Relaxed crystal structures

IrVO4 (I41md), relaxed in r2SCAN+rVV10:
{"group": "I4_1md", "cell": {"a": 6.528, "c": 5.745}, "sites": [["Ir", "4a", 0, 0, 0], ["V", "4a", 0, 0, 0.5253], ["O", "8b", 0, 0.2951, 0.9864], ["O", "8b", 0, 0.3099, 0.5232]]}

IrVO4 (P-421m), relaxed in r2SCAN+rVV10:
{"group": "P-42_1m", "cell": {"a": 4.589, "c": 5.76}, "sites": [["Ir", "2c", 0, 0.5, 0.1348], ["V", "2c", 0, 0.5, 0.6059], ["O", "4e", 0.3096, 0.8096, 0.138], ["O", "4e", 0.2905, 0.7905, 0.6068]]}

RhVO4 (P-421m), relaxed in r2SCAN+rVV10:
{"group": "P-42_1m", "cell": {"a": 4.547, "c": 5.801}, "sites": [["Rh", "2c", 0, 0.5, 0.1317], ["V", "2c", 0, 0.5, 0.6192], ["O", "4e", 0.3097, 0.8097, 0.1404], ["O", "4e", 0.2965, 0.7965, 0.6033]]}

RhVO4 (P21), relaxed in r2SCAN+rVV10:
{"group": "P2_1", "cell": {"a": 5.791, "b": 4.631, "c": 5.325, "beta": 122.64}, "sites": [["V", "2a", 0.2339, 0.982, 0.7671], ["Rh", "2a", 0.7523, 0.0261, 0.7429], ["O", "2a", 0.1308, 0.2057, 0.9696], ["O", "2a", 0.9159, 0.8163, 0.5394], ["O", "2a", 0.4107, 0.7111, 0.0536], ["O", "2a", 0.6197, 0.3499, 0.4491]]}

IrVO4 (Pnc2), relaxed in r2SCAN+rVV10:
{"group": "Pnc2", "cell": {"a": 4.955, "b": 4.346, "c": 5.599}, "sites": [["Ir", "2a", 0, 0, 0.12], ["V", "2b", 0.5, 0, 0.7938], ["O", "4c", 0.1892, 0.2719, 0.3608], ["O", "4c", 0.3419, 0.7405, 0.6001]]}

IrVO4 (P21212), no spin, relaxed in r2SCAN+rVV10:
{"group": "P2_12_12", "cell": {"a": 4.703, "b": 4.495, "c": 5.546}, "sites": [["Ir", "2a", 0, 0, 0.8662], ["V", "2b", 0, 0.5, 0.367], ["O", "4c", 0.1507, 0.2505, 0.1289], ["O", "4c", 0.3227, 0.7544, 0.3919]]}

IrVO4 (P21), relaxed in r2SCAN+rVV10:
{"group": "P2_1", "cell": {"a": 4.46, "b": 4.878, "c": 5.486, "beta": 91.98}, "sites": [["Ir", "2a", 0.248, 0, 0.1225], ["V", "2a", 0.2515, 0.571, 0.3739], ["O", "2a", 0.0102, 0.3508, 0.6167], ["O", "2a", 0.0274, 0.3494, 0.1423], ["O", "2a", 0.4915, 0.1643, 0.8684], ["O", "2a", 0.4995, 0.1746, 0.3834]]}
